Relaxed point defects in CdSiP2 (I-42d)

Each is one defect in a periodic cell, named by the atoms that it adds and removes. Nearby atoms may have rearranged, and its site needn't be the most stable one. Unless it was free, the lattice is the bulk crystal's, which may come from another functional.

One Si vacancy (Cd16P32Si15), relaxed in r2SCAN:
63
Lattice="-11.3868 0 0 0 -11.3868 0 17.0801 17.0801 10.4851" pbc="T T T"
Cd -5.684 -5.683 0.014
Cd 0 -5.686 0.039
Si -8.556 -2.847 0.029
Cd -0.04 -0.039 0.011
Si -2.831 -2.753 0.074
P -4.144 1.416 1.215
P -7.404 -7.112 1.297
P -1.75 -7.129 1.321
P -3.995 -4.247 1.321
P 1.644 1.394 1.34
P 1.652 -4.237 1.375
P -7.424 -1.421 1.365
P -1.75 -1.26 1.455
Cd 0.076 3.015 2.503
Si 2.854 -5.682 2.632
Cd -5.679 -2.817 2.644
Cd -5.705 2.886 2.609
Si -2.876 -5.683 2.658
Cd -0.049 -2.754 2.67
Si 2.82 0.011 2.701
Si -2.918 0.322 2.757
P -1.423 -4.532 3.94
P 4.302 -4.549 3.939
P -4.27 -1.098 3.924
P 4.281 1.174 3.955
P -4.205 4.466 3.974
P 1.463 4.533 3.984
P 1.405 -1.131 4.061
Cd -2.6 2.35 4.716
Cd -2.827 -2.775 5.227
Si -0.036 5.648 5.245
Si 5.733 5.658 5.238
Si 5.695 -0.012 5.272
P 0.008 0.116 5.304
Cd 2.851 2.811 5.301
Cd 2.855 8.498 5.282
P 10.179 4.051 6.366
P 6.93 1.44 6.471
P 6.885 7.116 6.532
P 10.303 10.016 6.549
P 4.557 4.264 6.57
P 1.128 7.063 6.572
P 4.535 9.949 6.583
P 1.259 1.329 6.68
Cd 8.576 5.575 7.724
Si 5.765 2.849 7.844
Si 11.39 2.803 7.848
Cd 2.857 5.678 7.878
Si 5.704 8.516 7.869
Si 11.388 8.53 7.872
Cd 8.544 11.389 7.859
Cd 2.96 11.369 8
P 9.891 7.361 9.103
P 7.14 4.029 9.182
P 12.79 4.007 9.171
P 4.266 7.376 9.187
P 7.104 9.71 9.181
P 12.802 9.702 9.178
P 9.955 13.071 9.2
P 4.325 13.152 9.244
Cd 11.285 5.658 10.429
Si 8.51 8.524 10.484
Si 14.178 8.51 10.482
